Relaxed crystal structures

ReTeS (F-43m), relaxed in PBE:
{"group": "F-43m", "cell": {"a": 10.183}, "sites": [["Re", "16e", 0.4026, 0.4026, 0.4026], ["S", "16e", 0.6286, 0.6286, 0.6286], ["Te", "16e", 0.1278, 0.1278, 0.1278]]}

FeHfTe (F-43m), relaxed in PBE:
{"group": "F-43m", "cell": {"a": 6.061}, "sites": [["Hf", "4a", 0, 0, 0], ["Te", "4b", 0.5, 0.5, 0.5], ["Fe", "4c", 0.25, 0.25, 0.25]]}

FeZrTe (F-43m), relaxed in PBE:
{"group": "F-43m", "cell": {"a": 6.087}, "sites": [["Zr", "4a", 0, 0, 0], ["Te", "4b", 0.5, 0.5, 0.5], ["Fe", "4c", 0.25, 0.25, 0.25]]}

IrPTe (P213), relaxed in PBE:
{"group": "P2_13", "cell": {"a": 6.09}, "sites": [["Ir", "4a", 0.0213, 0.0213, 0.0213], ["P", "4a", 0.619, 0.619, 0.619], ["Te", "4a", 0.3788, 0.3788, 0.3788]]}

OsSbTe (P21/c), relaxed in PBE:
{"group": "P2_1/c", "cell": {"a": 6.707, "b": 6.603, "c": 6.778, "beta": 113.86}, "sites": [["Os", "4e", 0.2766, -0.0011, 0.2958], ["Te", "4e", 0.3467, 0.3653, 0.1831], ["Sb", "4e", 0.1395, 0.6403, 0.3856]]}

OsPTe (P21/c), no spin, relaxed in PBE:
{"group": "P2_1/c", "cell": {"a": 6.303, "b": 6.213, "c": 6.306, "beta": 111.81}, "sites": [["Os", "4e", 0.2941, 0.0178, 0.2983], ["P", "4e", 0.3584, 0.356, 0.1691], ["Te", "4e", 0.1573, 0.6204, 0.3619]]}

OsPTe (P21/c), relaxed in PBE:
{"group": "P2_1/c", "cell": {"a": 6.303, "b": 6.213, "c": 6.306, "beta": 111.81}, "sites": [["Os", "4e", 0.2941, 0.0178, 0.2983], ["P", "4e", 0.3584, 0.356, 0.1691], ["Te", "4e", 0.1573, 0.6204, 0.3619]]}

OsSbTe (P21/c), no spin, relaxed in PBE:
{"group": "P2_1/c", "cell": {"a": 6.696, "b": 6.621, "c": 6.809, "beta": 113.94}, "sites": [["Os", "4e", 0.2713, -0.0012, 0.2918], ["Sb", "4e", 0.3493, 0.3528, 0.1711], ["Te", "4e", 0.1498, 0.6293, 0.378]]}

Os2SbPTe2 (P21), no spin, relaxed in PBE:
{"group": "P2_1", "cell": {"a": 6.529, "b": 6.426, "c": 6.602, "beta": 113.38}, "sites": [["Os", "2a", 0.2949, 0.015, 0.03], ["Os", "2a", 0.7255, -0.0069, 0.4358], ["P", "2a", 0.3598, 0.352, 0.9163], ["Sb", "2a", 0.648, 0.6451, 0.5801], ["Te", "2a", 0.1552, 0.6229, 0.1179], ["Te", "2a", 0.8501, 0.3703, 0.3776]]}

GeIrTe (P21/c), relaxed in PBE:
{"group": "P2_1/c", "cell": {"a": 6.48, "b": 6.426, "c": 6.555, "beta": 114.61}, "sites": [["Ir", "4e", 0.2802, 0.0081, 0.2932], ["Ge", "4e", 0.3533, 0.3494, 0.1673], ["Te", "4e", 0.1598, 0.6223, 0.3659]]}
